Relaxed structures from a DFT study of these cases:
- interstitial F in Pt (Fm-3m)
- a neutral Pt vacancy in Pt (Fm-3m)
- F trapped at a vacancy in Pt (Fm-3m)
- F migration by the interstitial mechanism in Pt (Fm-3m)

They can include metastable forms, forms that only their symmetry keeps from distorting, and reference structures, such as a clean host or a free molecule. Many lattices were held, and may come from another functional. Learned potentials proposed many of the starting structures, and made any amorphous part.

A supercell (1 F and 108 Pt atoms), relaxed in r2SCAN:
109
Lattice="0 0 11.8328 11.8328 0 0 0 11.8328 0" pbc="T T T"
Pt 0.02 0.02 0.021
Pt 1.988 1.988 0.015
Pt 9.863 1.972 0.006
Pt 3.929 3.93 0.014
Pt 7.886 3.945 0.005
Pt 5.897 5.897 0.02
Pt 3.945 7.886 0.005
Pt 7.88 7.88 -0.001
Pt 1.971 9.863 0.005
Pt 9.87 9.87 0
Pt 4.171 1.75 1.75
Pt 1.75 4.171 1.751
Pt 11.74 6.008 1.936
Pt 6.008 11.74 1.937
Pt 1.988 0.014 1.989
Pt 9.863 0.005 1.973
Pt 0.014 1.988 1.989
Pt 7.89 1.969 1.969
Pt 5.903 3.929 1.989
Pt 9.858 3.948 1.97
Pt 3.929 5.904 1.989
Pt 7.886 5.912 1.972
Pt 1.968 7.89 1.969
Pt 5.912 7.886 1.972
Pt 9.843 7.907 1.968
Pt 7.906 9.843 1.968
Pt 0.005 9.863 1.972
Pt 3.947 9.858 1.969
F 2.957 2.957 2.957
Pt 3.929 0.012 3.931
Pt 7.886 0.004 3.946
Pt 5.903 1.988 3.931
Pt 9.858 1.969 3.948
Pt 0.013 3.93 3.93
Pt 7.891 3.947 3.949
Pt 1.987 5.904 3.931
Pt 9.862 5.912 3.946
Pt 0.004 7.886 3.946
Pt 3.948 7.891 3.949
Pt 7.907 7.907 3.949
Pt 9.843 9.843 3.949
Pt 1.969 9.858 3.948
Pt 5.912 9.862 3.946
Pt 6.008 6.008 3.983
Pt 11.742 11.742 3.982
Pt 1.751 1.75 4.172
Pt 4.166 4.167 4.169
Pt 5.897 0.019 5.898
Pt 3.93 1.988 5.905
Pt 7.886 1.971 5.913
Pt 1.988 3.93 5.905
Pt 9.862 3.945 5.913
Pt 0.019 5.898 5.898
Pt 7.928 5.941 5.942
Pt 1.971 7.886 5.913
Pt 5.942 7.928 5.942
Pt 9.869 7.881 5.919
Pt 11.808 9.822 5.941
Pt 3.946 9.862 5.914
Pt 7.88 9.87 5.919
Pt 9.822 11.808 5.941
Pt 11.74 1.935 6.009
Pt 6.008 3.982 6.009
Pt 3.983 6.009 6.009
Pt 1.936 11.739 6.009
Pt 3.945 0.004 7.888
Pt 1.968 1.968 7.891
Pt 5.912 1.971 7.887
Pt 9.843 1.968 7.907
Pt 0.004 3.945 7.887
Pt 3.948 3.948 7.892
Pt 7.907 3.948 7.907
Pt 1.971 5.912 7.887
Pt 5.942 5.941 7.928
Pt 9.869 5.918 7.881
Pt 3.949 7.907 7.908
Pt 7.899 7.899 7.899
Pt 11.831 7.88 7.881
Pt 1.968 9.843 7.908
Pt 5.918 9.87 7.882
Pt 9.852 9.852 7.899
Pt 7.88 11.832 7.881
Pt 11.809 11.809 7.928
Pt 7.907 1.968 9.844
Pt 9.843 3.948 9.844
Pt 11.808 5.94 9.822
Pt 1.968 7.907 9.844
Pt 3.948 9.843 9.844
Pt 5.94 11.809 9.824
Pt 1.971 0.005 9.864
Pt 9.87 -0.001 9.871
Pt 0.004 1.972 9.864
Pt 3.947 1.969 9.859
Pt 1.969 3.948 9.859
Pt 5.912 3.946 9.863
Pt 3.945 5.912 9.863
Pt 7.881 5.918 9.87
Pt 5.918 7.88 9.87
Pt 9.851 7.899 9.852
Pt 7.898 9.852 9.853
Pt 11.831 9.87 9.871
Pt 6.008 1.937 11.741
Pt 11.742 3.981 11.743
Pt 1.935 6.008 11.741
Pt 3.98 11.742 11.743
Pt 9.822 5.941 11.809
Pt 11.808 7.927 11.809
Pt 5.94 9.822 11.809
Pt 7.927 11.809 11.81

A supercell (1 F and 107 Pt atoms), relaxed in r2SCAN:
108
Lattice="0 0 11.8328 11.8328 0 0 0 11.8328 0" pbc="T T T"
Pt 3.921 -0.001 -0.001
Pt 7.912 0 -0.001
Pt 1.95 1.95 0
Pt 5.916 1.969 0
Pt 9.883 1.95 -0.001
Pt 0 3.92 0
Pt 3.952 3.951 0.001
Pt 7.88 3.951 0
Pt 1.97 5.914 0.001
Pt 5.916 5.915 0
Pt 9.863 5.914 0
Pt 0 7.908 0
Pt 3.953 7.878 0
Pt 7.88 7.879 0.001
Pt 1.95 9.881 -0.001
Pt 5.917 9.863 0
Pt 9.884 9.883 0
Pt 9.883 0 1.95
Pt 0.001 9.883 1.949
Pt 1.95 -0.001 1.95
Pt 5.916 -0.001 1.969
Pt 0 1.95 1.951
Pt 3.934 1.963 1.965
Pt 7.899 1.963 1.965
Pt 1.964 3.932 1.966
Pt 5.917 3.938 1.976
Pt 9.868 3.932 1.965
Pt 0 5.915 1.97
Pt 3.939 5.916 1.976
Pt 7.893 5.916 1.976
Pt 1.964 7.899 1.964
Pt 5.916 7.894 1.975
Pt 9.869 7.899 1.964
Pt 3.933 9.868 1.963
Pt 7.9 9.869 1.963
Pt 0 -0.001 3.922
Pt 1.965 1.963 3.934
Pt 5.917 1.974 3.94
Pt 9.867 1.963 3.934
Pt 3.94 3.939 3.94
Pt 7.893 3.939 3.94
Pt 1.976 5.916 3.939
Pt 5.917 5.917 3.943
Pt 9.857 5.916 3.939
Pt 3.939 7.894 3.939
Pt 7.894 7.894 3.938
Pt 1.964 9.868 3.933
Pt 5.916 9.857 3.938
Pt 9.869 9.868 3.932
Pt -0.001 3.952 3.953
Pt 0 7.88 3.952
Pt 3.953 11.831 3.953
Pt 7.88 11.832 3.953
Pt 0 1.969 5.916
Pt 3.94 1.974 5.917
Pt 7.893 1.974 5.917
Pt 1.976 3.939 5.916
Pt 5.916 3.943 5.916
Pt 9.856 3.939 5.916
Pt 0 5.916 5.916
Pt 3.945 5.917 5.916
Pt 7.889 5.917 5.916
Pt 1.976 7.893 5.916
Pt 5.917 7.89 5.916
Pt 9.857 7.893 5.915
Pt 0 9.862 5.916
Pt 3.939 9.856 5.917
Pt 7.894 9.857 5.916
Pt 1.97 11.831 5.917
Pt 5.916 11.831 5.917
Pt 9.863 11.832 5.916
Pt 0 -0.001 7.91
Pt 1.965 1.964 7.898
Pt 5.916 1.974 7.894
Pt 9.868 1.964 7.899
Pt 3.94 3.939 7.893
Pt 7.892 3.939 7.893
Pt 0 3.952 7.879
Pt 1.976 5.916 7.893
Pt 5.917 5.917 7.889
Pt 9.857 5.916 7.893
Pt -0.001 7.878 7.88
Pt 3.94 7.892 7.894
Pt 7.894 7.893 7.894
Pt 1.964 9.866 7.9
Pt 5.917 9.856 7.895
Pt 9.869 9.867 7.899
Pt 3.953 11.831 7.881
Pt 7.881 11.831 7.881
Pt 5.917 -0.001 9.863
Pt 9.883 -0.001 9.882
Pt 0.001 1.951 9.88
Pt 3.932 1.963 9.868
Pt 7.899 1.964 9.868
Pt 1.965 3.933 9.868
Pt 5.916 3.938 9.857
Pt 9.868 3.933 9.867
Pt 0 5.914 9.863
Pt 3.939 5.915 9.858
Pt 7.893 5.915 9.858
Pt 1.964 7.897 9.868
Pt 5.917 7.893 9.858
Pt 9.868 7.897 9.869
Pt 0 9.88 9.882
Pt 3.933 9.867 9.869
Pt 7.901 9.867 9.87
Pt 1.95 11.832 9.881
F 0.005 0.004 11.827
